Relaxed structures from a DFT study of Si substituting for Al at the Σ11 (113)[1-10] symmetric tilt grain boundary in L12 Al3Sc

They can include metastable forms and reference structures, such as a clean host or a free molecule. Learned potentials proposed many of the starting structures, and made any amorphous part.

A periodic cell (Al131Sc44Si), relaxed in r2SCAN with the first 24 atoms held:
176
Lattice="11.5587 0 0 -2.8897 9.5839 0 0 0 27.6791" pbc="T T T"
Al 4.335 4.705 0
Al 10.114 4.705 0
Sc 1.445 4.833 0
Sc 7.224 4.833 0
Al 0.033 9.565 0
Al 2.856 9.565 0
Al 5.812 9.565 0
Al 8.636 9.565 0
Al -0.01 2.573 1.354
Al 2.9 2.573 1.354
Al 5.769 2.573 1.354
Al 8.679 2.573 1.354
Al 1.445 7.404 1.386
Al 7.224 7.404 1.386
Sc -1.445 7.397 1.471
Sc 4.335 7.397 1.471
Sc -1.445 7.397 26.208
Sc 4.335 7.397 26.208
Al -0.01 2.573 26.325
Al 2.9 2.573 26.325
Al 5.769 2.573 26.325
Al 8.679 2.573 26.325
Al 1.445 7.404 26.293
Al 7.224 7.404 26.293
Sc 4.335 0.414 2.617
Sc 10.113 0.414 2.617
Al 1.445 0.467 2.559
Al 7.224 0.468 2.56
Al 0.008 5.192 2.554
Al 2.883 5.192 2.553
Al 5.787 5.191 2.554
Al 8.661 5.192 2.554
Sc 1.446 3.051 3.833
Al 4.335 3.054 3.809
Sc 7.225 3.051 3.835
Al 10.114 3.053 3.81
Al 0.003 7.848 3.853
Al 2.888 7.848 3.854
Al 5.782 7.848 3.853
Al 8.666 7.848 3.853
Sc -1.445 5.667 5.043
Sc 4.336 5.666 5.041
Al 0.001 0.88 5.067
Al 2.887 0.88 5.067
Al 5.784 0.881 5.07
Al 8.665 0.881 5.071
Al 1.445 5.672 5.05
Al 7.225 5.672 5.052
Al -0.002 3.5 6.301
Al 2.893 3.5 6.301
Al 5.78 3.499 6.305
Al 8.67 3.499 6.306
Al -1.445 8.281 6.314
Sc 1.444 8.288 6.308
Al 4.336 8.282 6.316
Sc 7.225 8.288 6.307
Sc 1.445 1.318 7.528
Al 4.336 1.325 7.526
Sc 7.225 1.319 7.544
Al 10.112 1.324 7.525
Al -0.004 6.108 7.535
Al 2.892 6.106 7.533
Al 5.781 6.105 7.536
Al 8.669 6.107 7.539
Al 1.444 3.936 8.777
Sc 4.337 3.938 8.797
Al 7.225 3.929 8.799
Sc 10.111 3.94 8.797
Al -0.001 8.73 8.778
Al 2.886 8.727 8.774
Al 5.786 8.723 8.775
Al 8.668 8.726 8.78
Al 0.007 1.767 9.958
Al 2.882 1.768 9.96
Al 5.777 1.755 10.006
Al 8.673 1.755 10.006
Sc 7.224 6.543 10.009
Al -1.447 6.566 10.034
Sc 1.444 6.554 10
Al 4.337 6.551 10.028
Sc 4.335 9.181 11.225
Al 0.01 4.42 11.25
Al 2.876 4.417 11.25
Al 5.781 4.393 11.297
Al 8.671 4.396 11.298
Al 1.445 9.135 11.283
Al 7.224 9.132 11.283
Sc -1.445 9.245 11.254
Si 1.446 2.244 12.345
Sc 4.24 2.2 12.38
Sc 10.21 2.197 12.377
Al 7.226 2.183 12.481
Al -0.009 7.021 12.48
Al 2.89 7.019 12.486
Al 5.774 7.021 12.49
Al 8.683 7.02 12.486
Al 5.81 0.021 13.836
Al 8.633 0.027 13.836
Sc 1.446 4.699 13.786
Sc 7.223 4.761 13.846
Al -1.444 4.879 13.836
Al 4.332 4.875 13.84
Al 0.02 0.002 13.858
Al -0.021 9.58 13.856
Al 1.441 2.152 15.134
Al 7.219 2.187 15.244
Al -0.005 6.995 15.186
Al 2.898 6.996 15.189
Al 5.763 7.009 15.194
Al 8.678 7.008 15.193
Sc 4.349 2.177 15.321
Sc 10.09 2.182 15.32
Al 0.016 4.379 16.373
Al 2.873 4.38 16.375
Al 5.783 4.394 16.393
Al 8.66 4.397 16.393
Al 1.445 9.106 16.394
Al 7.22 9.114 16.4
Sc -1.445 9.174 16.441
Sc 4.331 9.171 16.454
Al -1.444 6.531 17.64
Al 4.331 6.529 17.647
Al 0.007 1.738 17.682
Al 2.879 1.736 17.683
Al 5.779 1.736 17.698
Al 8.664 1.735 17.698
Sc 1.445 6.526 17.67
Sc 7.222 6.533 17.671
Al 1.444 3.913 18.885
Sc 4.33 3.918 18.876
Al 7.222 3.916 18.89
Sc 10.115 3.921 18.873
Al 0.002 8.704 18.901
Al 2.885 8.704 18.907
Al 5.78 8.706 18.908
Al 8.664 8.707 18.902
Sc 1.444 1.302 20.141
Al 4.332 1.308 20.15
Sc 7.223 1.301 20.145
Al 10.114 1.31 20.15
Al -0.002 6.088 20.139
Al 2.89 6.087 20.14
Al 5.776 6.089 20.141
Al 8.67 6.089 20.14
Al -0.002 3.487 21.372
Al 2.89 3.487 21.373
Al 5.777 3.488 21.373
Al 8.669 3.488 21.373
Al -1.446 8.267 21.361
Sc 1.443 8.273 21.371
Al 4.334 8.267 21.365
Sc 7.224 8.274 21.372
Al 0.002 0.871 22.608
Al 2.887 0.871 22.608
Al 5.781 0.87 22.609
Al 8.667 0.871 22.61
Sc -1.446 5.657 22.635
Al 1.444 5.661 22.627
Sc 4.333 5.656 22.636
Al 7.223 5.661 22.627
Sc 1.444 3.045 23.843
Sc 7.223 3.045 23.844
Al 0.002 7.841 23.825
Al 2.887 7.84 23.825
Al 5.781 7.841 23.825
Al 8.666 7.84 23.826
Al 4.334 3.046 23.868
Al 10.113 3.047 23.868
Sc 4.335 0.41 25.062
Sc 10.114 0.41 25.063
Al 1.445 0.465 25.121
Al 7.224 0.465 25.121
Al 0.008 5.188 25.124
Al 2.881 5.189 25.125
Al 5.787 5.188 25.124
Al 8.66 5.19 25.125

A periodic cell (Al131Sc44Si), relaxed in r2SCAN with the first 24 atoms held:
176
Lattice="11.5587 0 0 -2.8897 9.5839 0 0 0 27.6791" pbc="T T T"
Al 4.335 4.705 0
Al 10.114 4.705 0
Sc 1.445 4.833 0
Sc 7.224 4.833 0
Al 0.033 9.565 0
Al 2.856 9.565 0
Al 5.812 9.565 0
Al 8.636 9.565 0
Al -0.01 2.573 1.354
Al 2.9 2.573 1.354
Al 5.769 2.573 1.354
Al 8.679 2.573 1.354
Al 1.445 7.404 1.386
Al 7.224 7.404 1.386
Sc -1.445 7.397 1.471
Sc 4.335 7.397 1.471
Sc -1.445 7.397 26.208
Sc 4.335 7.397 26.208
Al -0.01 2.573 26.325
Al 2.9 2.573 26.325
Al 5.769 2.573 26.325
Al 8.679 2.573 26.325
Al 1.445 7.404 26.293
Al 7.224 7.404 26.293
Sc 4.337 0.411 2.617
Sc 10.114 0.412 2.618
Al 1.446 0.465 2.558
Al 7.226 0.465 2.562
Al 0.01 5.189 2.554
Al 2.885 5.189 2.554
Al 5.789 5.188 2.555
Al 8.664 5.189 2.554
Sc 1.448 3.045 3.836
Al 4.339 3.047 3.814
Sc 7.228 3.046 3.836
Al 10.116 3.049 3.813
Al 0.006 7.842 3.852
Al 2.892 7.843 3.855
Al 5.784 7.844 3.855
Al 8.668 7.843 3.855
Sc -1.439 5.658 5.043
Sc 4.341 5.658 5.042
Al 0.005 0.874 5.07
Al 2.891 0.872 5.068
Al 5.789 0.873 5.075
Al 8.662 0.875 5.082
Al 1.453 5.661 5.051
Al 7.229 5.662 5.055
Al 0.006 3.489 6.305
Al 2.903 3.488 6.307
Al 5.785 3.487 6.306
Al 8.673 3.486 6.31
Al -1.439 8.27 6.311
Sc 1.451 8.274 6.306
Al 4.34 8.274 6.318
Sc 7.228 8.278 6.307
Sc 1.454 1.304 7.533
Al 4.331 1.3 7.516
Al 10.115 1.314 7.529
Al 0.009 6.089 7.534
Al 2.908 6.081 7.541
Al 5.781 6.091 7.54
Al 8.678 6.094 7.535
Sc 7.202 1.315 7.588
Al 1.466 3.918 8.787
Sc 4.379 3.878 8.825
Al 7.247 3.934 8.796
Sc 10.126 3.926 8.8
Al 0.011 8.706 8.767
Al 2.881 8.697 8.765
Al 5.788 8.713 8.771
Al 8.67 8.713 8.769
Al 0.02 1.744 9.985
Al 2.885 1.723 9.975
Si 5.806 1.747 9.971
Al 8.692 1.758 9.997
Al -1.434 6.536 10.03
Sc 1.457 6.534 10.001
Al 4.346 6.539 10.027
Sc 7.234 6.543 10.003
Sc -1.436 9.175 11.22
Sc 4.309 9.226 11.194
Al 0.032 4.397 11.283
Al 2.909 4.393 11.288
Al 5.812 4.429 11.296
Al 8.678 4.403 11.288
Al 1.435 9.095 11.276
Al 7.226 9.127 11.278
Sc 4.417 2.17 12.286
Sc 10.151 2.197 12.365
Al 1.498 2.181 12.464
Al 7.277 2.202 12.471
Al -0.002 7.011 12.483
Al 2.915 7.014 12.474
Al 5.766 7.037 12.475
Al 8.682 7.019 12.483
Al 0.039 0.024 13.836
Al 2.863 0.026 13.827
Al 5.814 0.034 13.827
Al 8.636 0.025 13.831
Sc 1.447 4.759 13.836
Sc 7.226 4.766 13.837
Al -1.443 4.888 13.836
Al 4.336 4.89 13.825
Al 1.411 2.193 15.229
Al 7.196 2.197 15.233
Al -0.017 7.017 15.189
Al 2.892 7.025 15.181
Al 5.764 7.023 15.184
Al 8.675 7.022 15.189
Sc 4.303 2.203 15.281
Sc 10.083 2.198 15.302
Al -0.005 4.403 16.387
Al 2.871 4.407 16.385
Al 5.773 4.404 16.383
Al 8.65 4.408 16.391
Al 1.435 9.133 16.384
Al 7.216 9.129 16.391
Sc -1.451 9.183 16.449
Sc 4.326 9.185 16.444
Al -1.453 6.546 17.645
Al 4.325 6.547 17.64
Al -0.012 1.75 17.684
Al 2.878 1.752 17.683
Al 5.765 1.751 17.68
Al 8.653 1.751 17.688
Sc 1.438 6.548 17.666
Sc 7.215 6.546 17.667
Al 1.435 3.928 18.883
Sc 4.324 3.935 18.874
Al 7.213 3.927 18.883
Sc 10.104 3.933 18.877
Al -0.004 8.72 18.901
Al 2.878 8.721 18.9
Al 5.774 8.72 18.901
Al 8.658 8.72 18.902
Sc 1.438 1.314 20.139
Al 4.326 1.321 20.147
Sc 7.216 1.314 20.139
Al 10.105 1.32 20.149
Al -0.008 6.101 20.139
Al 2.883 6.101 20.138
Al 5.77 6.101 20.138
Al 8.663 6.101 20.14
Al -0.007 3.497 21.371
Al 2.884 3.497 21.371
Al 5.771 3.497 21.37
Al 8.664 3.497 21.371
Al -1.45 8.277 21.361
Sc 1.439 8.284 21.369
Al 4.328 8.277 21.36
Sc 7.218 8.284 21.369
Al -0.002 0.878 22.608
Al 2.883 0.878 22.607
Al 5.778 0.878 22.607
Al 8.662 0.878 22.607
Sc -1.45 5.663 22.635
Al 1.44 5.669 22.625
Sc 4.329 5.664 22.634
Al 7.219 5.669 22.626
Sc 7.221 3.05 23.842
Sc 1.442 3.05 23.842
Al -0.001 7.846 23.824
Al 2.885 7.846 23.824
Al 5.779 7.847 23.823
Al 8.664 7.846 23.824
Al 4.331 3.052 23.867
Al 10.111 3.051 23.867
Sc 4.333 0.413 25.061
Sc 10.112 0.412 25.062
Al 1.443 0.468 25.12
Al 7.222 0.467 25.12
Al 0.006 5.191 25.123
Al 2.879 5.192 25.124
Al 5.785 5.19 25.123
Al 8.658 5.192 25.124

A periodic cell (Al131Sc44Si), relaxed in r2SCAN with the first 24 atoms held:
176
Lattice="11.5587 0 0 -2.8897 9.5839 0 0 0 27.6791" pbc="T T T"
Al 4.335 4.705 0
Al 10.114 4.705 0
Sc 1.445 4.833 0
Sc 7.224 4.833 0
Al 0.033 9.565 0
Al 2.856 9.565 0
Al 5.812 9.565 0
Al 8.636 9.565 0
Al -0.01 2.573 1.354
Al 2.9 2.573 1.354
Al 5.769 2.573 1.354
Al 8.679 2.573 1.354
Al 1.445 7.404 1.386
Al 7.224 7.404 1.386
Sc -1.445 7.397 1.471
Sc 4.335 7.397 1.471
Sc -1.445 7.397 26.208
Sc 4.335 7.397 26.208
Al -0.01 2.573 26.325
Al 2.9 2.573 26.325
Al 5.769 2.573 26.325
Al 8.679 2.573 26.325
Al 1.445 7.404 26.293
Al 7.224 7.404 26.293
Sc 4.334 0.412 2.616
Sc 10.114 0.412 2.615
Al 1.446 0.467 2.557
Al 7.224 0.466 2.558
Al 0.009 5.191 2.554
Al 2.883 5.191 2.553
Al 5.787 5.19 2.554
Al 8.662 5.191 2.553
Sc 1.446 3.05 3.835
Al 4.335 3.052 3.81
Sc 7.224 3.05 3.836
Al 10.115 3.053 3.809
Al 5.781 7.845 3.85
Al 0.005 7.845 3.851
Al 2.887 7.846 3.852
Al 8.667 7.846 3.85
Sc -1.444 5.665 5.041
Al 1.446 5.67 5.05
Sc 4.336 5.664 5.042
Al 7.225 5.669 5.05
Al 0.004 0.878 5.065
Al 2.889 0.878 5.068
Al 5.781 0.878 5.068
Al 8.665 0.878 5.066
Al 0 3.498 6.301
Al 2.894 3.498 6.306
Al 5.778 3.499 6.307
Al 8.67 3.5 6.303
Al -1.442 8.277 6.31
Sc 1.446 8.285 6.309
Al 4.334 8.276 6.31
Sc 7.224 8.284 6.298
Sc 1.449 1.312 7.53
Al 4.336 1.318 7.533
Sc 7.222 1.313 7.53
Al 10.113 1.322 7.515
Al -0.002 6.103 7.537
Al 2.894 6.102 7.538
Al 5.78 6.104 7.541
Al 8.668 6.105 7.539
Al 5.786 8.724 8.748
Al 8.664 8.724 8.749
Al 1.447 3.928 8.787
Sc 4.335 3.93 8.803
Al 7.224 3.941 8.793
Sc 10.115 3.935 8.794
Al 0.002 8.717 8.779
Al 2.89 8.717 8.779
Al 0.008 1.756 9.95
Al 2.886 1.739 9.993
Al 5.787 1.743 9.993
Al 8.662 1.76 9.951
Al -1.444 6.539 10.034
Sc 1.443 6.541 10.007
Al 4.334 6.543 10.031
Sc 7.226 6.589 10.028
Si 7.225 9.113 11.204
Sc -1.515 9.178 11.225
Sc 4.406 9.181 11.224
Al -0.004 4.387 11.293
Al 2.881 4.402 11.288
Al 5.794 4.404 11.287
Al 8.671 4.389 11.292
Al 1.444 9.125 11.285
Sc 10.117 2.081 12.31
Sc 4.337 2.196 12.371
Al 1.44 2.179 12.459
Al 7.235 2.182 12.459
Al -0.014 7.018 12.482
Al 2.899 7.023 12.482
Al 5.778 7.02 12.502
Al 8.678 7.01 12.503
Al 2.854 0.017 13.838
Al 5.812 0.017 13.839
Sc 1.446 4.756 13.839
Sc 7.223 4.758 13.84
Al -1.447 4.869 13.828
Al 4.335 4.886 13.835
Al 0.035 0.007 13.867
Al 8.63 0.007 13.864
Al 1.442 2.183 15.231
Al 7.214 2.181 15.23
Al -0.012 7.016 15.187
Al 2.897 7.016 15.189
Al 5.764 7.014 15.201
Al 8.681 7.013 15.2
Sc 4.329 2.194 15.309
Sc 10.107 2.183 15.287
Al 0.002 4.394 16.385
Al 2.879 4.399 16.393
Al 5.786 4.394 16.395
Al 8.661 4.393 16.39
Al 1.442 9.121 16.396
Al 7.222 9.122 16.406
Sc -1.444 9.175 16.462
Sc 4.329 9.174 16.462
Al -1.446 6.535 17.647
Al -0.004 1.743 17.688
Al 2.884 1.743 17.691
Al 5.779 1.744 17.69
Al 8.667 1.742 17.689
Sc 1.442 6.538 17.671
Al 4.332 6.537 17.651
Sc 7.223 6.536 17.673
Al 1.442 3.92 18.887
Sc 4.332 3.925 18.879
Al 7.223 3.919 18.888
Sc 10.112 3.926 18.88
Al 0.001 8.71 18.907
Al 2.884 8.711 18.908
Al 5.78 8.71 18.909
Al 8.663 8.711 18.909
Sc 1.443 1.307 20.143
Sc 7.223 1.307 20.143
Al -0.003 6.093 20.142
Al 2.889 6.093 20.143
Al 5.776 6.093 20.143
Al 8.669 6.093 20.143
Al 4.333 1.314 20.155
Al 10.112 1.314 20.152
Al -0.003 3.491 21.373
Al 2.889 3.491 21.374
Al 5.777 3.491 21.374
Al 8.669 3.49 21.374
Al -1.447 8.271 21.365
Sc 1.443 8.277 21.372
Al 4.333 8.271 21.365
Sc 7.223 8.278 21.374
Al 0.003 0.873 22.61
Al 2.886 0.874 22.61
Al 5.781 0.874 22.61
Al 8.665 0.874 22.61
Sc -1.446 5.659 22.637
Al 1.444 5.664 22.628
Sc 4.333 5.659 22.638
Al 7.223 5.664 22.629
Sc 1.444 3.047 23.844
Sc 7.223 3.047 23.844
Al 0.002 7.843 23.826
Al 2.887 7.843 23.826
Al 5.781 7.843 23.826
Al 8.666 7.843 23.826
Al 4.334 3.047 23.868
Al 10.113 3.048 23.869
Sc 4.334 0.41 25.063
Sc 10.114 0.411 25.063
Al 1.445 0.466 25.122
Al 7.224 0.466 25.122
Al 0.008 5.188 25.125
Al 2.881 5.19 25.125
Al 5.787 5.188 25.125
Al 8.66 5.19 25.125

A periodic cell (Al131Sc44Si), relaxed in r2SCAN with the first 24 atoms held:
176
Lattice="11.5587 0 0 -2.8897 9.5839 0 0 0 27.6791" pbc="T T T"
Al 4.335 4.705 0
Al 10.114 4.705 0
Sc 1.445 4.833 0
Sc 7.224 4.833 0
Al 0.033 9.565 0
Al 2.856 9.565 0
Al 5.812 9.565 0
Al 8.636 9.565 0
Al -0.01 2.573 1.354
Al 2.9 2.573 1.354
Al 5.769 2.573 1.354
Al 8.679 2.573 1.354
Al 1.445 7.404 1.386
Al 7.224 7.404 1.386
Sc -1.445 7.397 1.471
Sc 4.335 7.397 1.471
Sc -1.445 7.397 26.208
Sc 4.335 7.397 26.208
Al -0.01 2.573 26.325
Al 2.9 2.573 26.325
Al 5.769 2.573 26.325
Al 8.679 2.573 26.325
Al 1.445 7.404 26.293
Al 7.224 7.404 26.293
Sc 4.336 0.412 2.617
Sc 10.116 0.411 2.617
Al 1.447 0.465 2.56
Al 7.226 0.465 2.559
Al 0.01 5.188 2.554
Al 2.885 5.189 2.555
Al 5.79 5.188 2.554
Al 8.664 5.189 2.554
Sc 1.45 3.046 3.837
Al 4.339 3.049 3.813
Sc 7.228 3.046 3.836
Al 10.119 3.049 3.809
Al 0.006 7.842 3.853
Al 2.89 7.843 3.854
Al 5.786 7.841 3.854
Al 8.67 7.842 3.855
Sc -1.438 5.658 5.043
Sc 4.341 5.658 5.042
Al 0.01 0.872 5.072
Al 2.892 0.874 5.072
Al 5.786 0.874 5.069
Al 8.671 0.872 5.069
Al 1.452 5.663 5.053
Al 7.229 5.662 5.055
Al 0.009 3.49 6.307
Al 2.906 3.492 6.316
Al 5.783 3.49 6.309
Al 8.679 3.489 6.304
Al -1.44 8.269 6.317
Sc 1.448 8.277 6.306
Al 4.34 8.267 6.316
Sc 7.23 8.275 6.308
Sc 1.455 1.306 7.539
Al 4.343 1.318 7.527
Sc 7.235 1.303 7.532
Al 10.124 1.308 7.529
Al 0.006 6.092 7.536
Al 2.899 6.089 7.537
Al 5.785 6.091 7.538
Al 8.673 6.091 7.542
Al 1.461 3.922 8.79
Sc 4.372 3.933 8.847
Al 7.246 3.905 8.78
Sc 10.124 3.923 8.799
Al 0.012 8.714 8.773
Al 2.893 8.71 8.768
Al 5.794 8.704 8.773
Al 8.667 8.7 8.778
Al 0.02 1.743 9.987
Al 2.905 1.747 9.993
Al 5.807 1.723 9.968
Al 8.684 1.738 9.985
Al -1.444 6.535 10.031
Sc 1.451 6.541 10.005
Sc 7.199 6.491 10.034
Al 4.326 6.551 10.028
Sc -1.438 9.177 11.221
Sc 4.342 9.174 11.22
Al 0.02 4.4 11.283
Al 2.878 4.417 11.294
Si 5.811 4.4 11.266
Al 8.682 4.383 11.281
Al 1.452 9.135 11.29
Al 7.233 9.115 11.278
Sc 4.408 2.264 12.333
Al 7.276 2.17 12.442
Sc 10.143 2.193 12.365
Al 1.489 2.187 12.46
Al -0.008 7.022 12.485
Al 2.898 7.022 12.49
Al 5.758 7.023 12.491
Al 8.68 7.012 12.484
Al 0.039 0.023 13.835
Al 2.865 0.039 13.827
Al 5.809 0.035 13.829
Al 8.637 0.024 13.833
Sc 1.439 4.765 13.838
Sc 7.188 4.756 13.776
Al -1.458 4.884 13.838
Al 4.309 4.905 13.861
Al 1.416 2.196 15.229
Al 7.196 2.199 15.209
Al -0.024 7.019 15.189
Al 2.882 7.027 15.194
Al 5.757 7.016 15.188
Al 8.664 7.019 15.185
Sc 4.304 2.213 15.294
Sc 10.09 2.194 15.306
Al -0.01 4.406 16.388
Al 2.864 4.413 16.395
Al 5.775 4.407 16.384
Al 8.64 4.407 16.375
Al 1.432 9.136 16.386
Al 7.213 9.129 16.394
Sc -1.455 9.184 16.449
Sc 4.323 9.188 16.446
Al -1.459 6.545 17.642
Al 4.321 6.548 17.645
Al -0.013 1.751 17.687
Al 2.874 1.754 17.687
Al 5.765 1.756 17.68
Al 8.65 1.753 17.686
Sc 7.212 6.549 17.669
Sc 1.43 6.551 17.671
Al 1.431 3.93 18.886
Sc 4.322 3.936 18.878
Al 7.21 3.93 18.881
Sc 10.1 3.935 18.875
Al -0.008 8.722 18.903
Al 2.876 8.723 18.902
Al 5.77 8.721 18.902
Al 8.655 8.72 18.903
Sc 1.435 1.316 20.141
Al 4.324 1.322 20.148
Sc 7.214 1.316 20.138
Al 10.103 1.321 20.149
Al -0.012 6.102 20.14
Al 2.88 6.102 20.141
Al 5.767 6.102 20.14
Al 8.66 6.101 20.139
Al -0.01 3.498 21.371
Al 2.882 3.498 21.373
Al 5.77 3.498 21.371
Al 8.662 3.497 21.372
Al -1.453 8.278 21.362
Sc 1.436 8.285 21.37
Al 4.326 8.278 21.361
Sc 7.216 8.284 21.37
Al -0.003 0.879 22.608
Al 2.881 0.879 22.608
Al 5.776 0.879 22.608
Al 8.66 0.879 22.607
Sc -1.452 5.664 22.635
Al 1.438 5.669 22.627
Sc 4.328 5.664 22.636
Al 7.217 5.669 22.626
Sc 1.44 3.05 23.843
Sc 7.22 3.05 23.843
Al -0.002 7.847 23.824
Al 2.884 7.846 23.825
Al 5.777 7.847 23.824
Al 8.663 7.846 23.825
Al 4.33 3.052 23.868
Al 10.11 3.051 23.867
Sc 4.332 0.413 25.062
Sc 10.111 0.413 25.062
Al 1.442 0.468 25.12
Al 7.222 0.467 25.12
Al 0.005 5.19 25.123
Al 2.878 5.192 25.125
Al 5.784 5.19 25.124
Al 8.658 5.192 25.124

A periodic cell (Al131Sc44Si), relaxed in r2SCAN with the first 24 atoms held:
176
Lattice="11.5587 0 0 -2.8897 9.5839 0 0 0 27.6791" pbc="T T T"
Al 4.335 4.705 0
Al 10.114 4.705 0
Sc 1.445 4.833 0
Sc 7.224 4.833 0
Al 0.033 9.565 0
Al 2.856 9.565 0
Al 5.812 9.565 0
Al 8.636 9.565 0
Al -0.01 2.573 1.354
Al 2.9 2.573 1.354
Al 5.769 2.573 1.354
Al 8.679 2.573 1.354
Al 1.445 7.404 1.386
Al 7.224 7.404 1.386
Sc -1.445 7.397 1.471
Sc 4.335 7.397 1.471
Sc -1.445 7.397 26.208
Sc 4.335 7.397 26.208
Al -0.01 2.573 26.325
Al 2.9 2.573 26.325
Al 5.769 2.573 26.325
Al 8.679 2.573 26.325
Al 1.445 7.404 26.293
Al 7.224 7.404 26.293
Sc 4.334 0.412 2.617
Sc 10.113 0.412 2.617
Al 1.445 0.466 2.56
Al 7.224 0.466 2.56
Al 0.008 5.19 2.555
Al 2.882 5.19 2.555
Al 5.787 5.19 2.555
Al 8.662 5.19 2.555
Sc 1.446 3.048 3.837
Sc 7.224 3.048 3.836
Al 4.335 3.05 3.811
Al 10.114 3.051 3.811
Al 0.004 7.844 3.854
Al 2.886 7.845 3.854
Al 5.782 7.844 3.853
Al 8.667 7.845 3.854
Sc -1.444 5.662 5.046
Sc 4.335 5.661 5.044
Al 0.003 0.876 5.07
Al 2.886 0.875 5.072
Al 5.782 0.875 5.07
Al 8.665 0.875 5.07
Al 1.446 5.667 5.053
Al 7.225 5.667 5.052
Al -0.001 3.493 6.308
Al 2.892 3.493 6.308
Al 5.779 3.494 6.307
Al 8.671 3.494 6.306
Al -1.445 8.275 6.318
Sc 1.444 8.281 6.311
Al 4.335 8.275 6.315
Sc 7.225 8.281 6.305
Sc 1.446 1.309 7.537
Al 4.334 1.316 7.53
Sc 7.224 1.31 7.536
Al 10.113 1.315 7.528
Al -0.002 6.099 7.542
Al 2.891 6.097 7.539
Al 5.779 6.099 7.539
Al 8.671 6.099 7.54
Al 1.445 3.922 8.796
Sc 4.335 3.929 8.803
Al 7.227 3.923 8.794
Sc 10.114 3.931 8.8
Al 0 8.718 8.785
Al 2.886 8.716 8.775
Al 5.784 8.716 8.771
Al 8.668 8.715 8.774
Al 0.001 1.743 9.986
Al 2.886 1.742 9.993
Al 5.783 1.745 9.989
Al 8.671 1.746 9.99
Al -1.444 6.544 10.039
Sc 1.444 6.541 10.01
Al 4.337 6.542 10.03
Sc 7.23 6.541 10.013
Sc 4.336 9.179 11.226
Al 0.001 4.399 11.293
Al 2.887 4.405 11.289
Al 5.792 4.399 11.288
Al 8.675 4.392 11.297
Al 1.437 9.125 11.284
Al 7.21 9.118 11.256
Sc -1.472 9.191 11.268
Al 1.463 2.217 12.441
Sc 4.341 2.194 12.369
Sc 10.144 2.152 12.378
Al 7.24 2.187 12.455
Al -0.017 7.015 12.49
Al 2.896 7.019 12.486
Al 5.767 7.012 12.487
Al 8.672 7.014 12.492
Al 2.846 0.02 13.838
Al 5.812 0.026 13.839
Si 0.093 0.112 13.84
Sc 1.446 4.769 13.839
Sc 7.228 4.764 13.839
Al -1.442 4.868 13.838
Al 4.337 4.882 13.837
Al 5.733 9.574 13.838
Al 1.455 2.216 15.234
Al 7.232 2.186 15.221
Al -0.019 7.014 15.187
Al 2.895 7.019 15.191
Al 5.765 7.012 15.19
Al 8.671 7.015 15.185
Sc 4.334 2.193 15.308
Sc 10.137 2.152 15.3
Al 0 4.397 16.384
Al 2.883 4.405 16.389
Al 5.79 4.398 16.389
Al 8.672 4.393 16.381
Al 1.434 9.124 16.392
Al 7.207 9.117 16.419
Sc -1.475 9.192 16.409
Sc 4.333 9.179 16.451
Al -1.446 6.544 17.639
Al 4.335 6.542 17.647
Al -0.002 1.743 17.691
Al 2.883 1.741 17.686
Al 5.779 1.745 17.688
Al 8.668 1.745 17.689
Sc 1.442 6.541 17.667
Sc 7.228 6.541 17.664
Al 1.443 3.922 18.881
Sc 4.334 3.928 18.874
Al 7.225 3.923 18.883
Sc 10.112 3.93 18.878
Al -0.004 8.717 18.892
Al 2.883 8.715 18.902
Al 5.781 8.714 18.906
Al 8.666 8.715 18.903
Sc 1.444 1.309 20.141
Al 4.332 1.316 20.148
Sc 7.222 1.31 20.142
Al -0.004 6.098 20.136
Al 2.889 6.097 20.139
Al 5.778 6.098 20.138
Al 8.669 6.098 20.138
Al 10.112 1.315 20.15
Al -0.003 3.493 21.37
Al 2.89 3.494 21.37
Al 5.777 3.494 21.37
Al 8.669 3.494 21.372
Al -1.447 8.274 21.359
Sc 1.442 8.28 21.367
Al 4.333 8.274 21.363
Sc 7.223 8.28 21.373
Al 0.002 0.875 22.608
Al 2.886 0.875 22.607
Al 5.781 0.875 22.608
Al 8.665 0.876 22.608
Sc -1.445 5.662 22.632
Al 1.444 5.667 22.625
Sc 4.334 5.661 22.634
Al 7.224 5.667 22.626
Sc 1.444 3.048 23.842
Sc 7.223 3.048 23.843
Al 0.002 7.845 23.824
Al 2.887 7.844 23.824
Al 5.781 7.844 23.825
Al 8.666 7.844 23.825
Al 4.334 3.05 23.867
Al 10.113 3.05 23.867
Sc 4.334 0.412 25.061
Sc 10.114 0.411 25.062
Al 1.444 0.466 25.12
Al 7.224 0.466 25.12
Al 0.008 5.189 25.123
Al 2.88 5.191 25.124
Al 5.787 5.189 25.123
Al 8.66 5.191 25.124
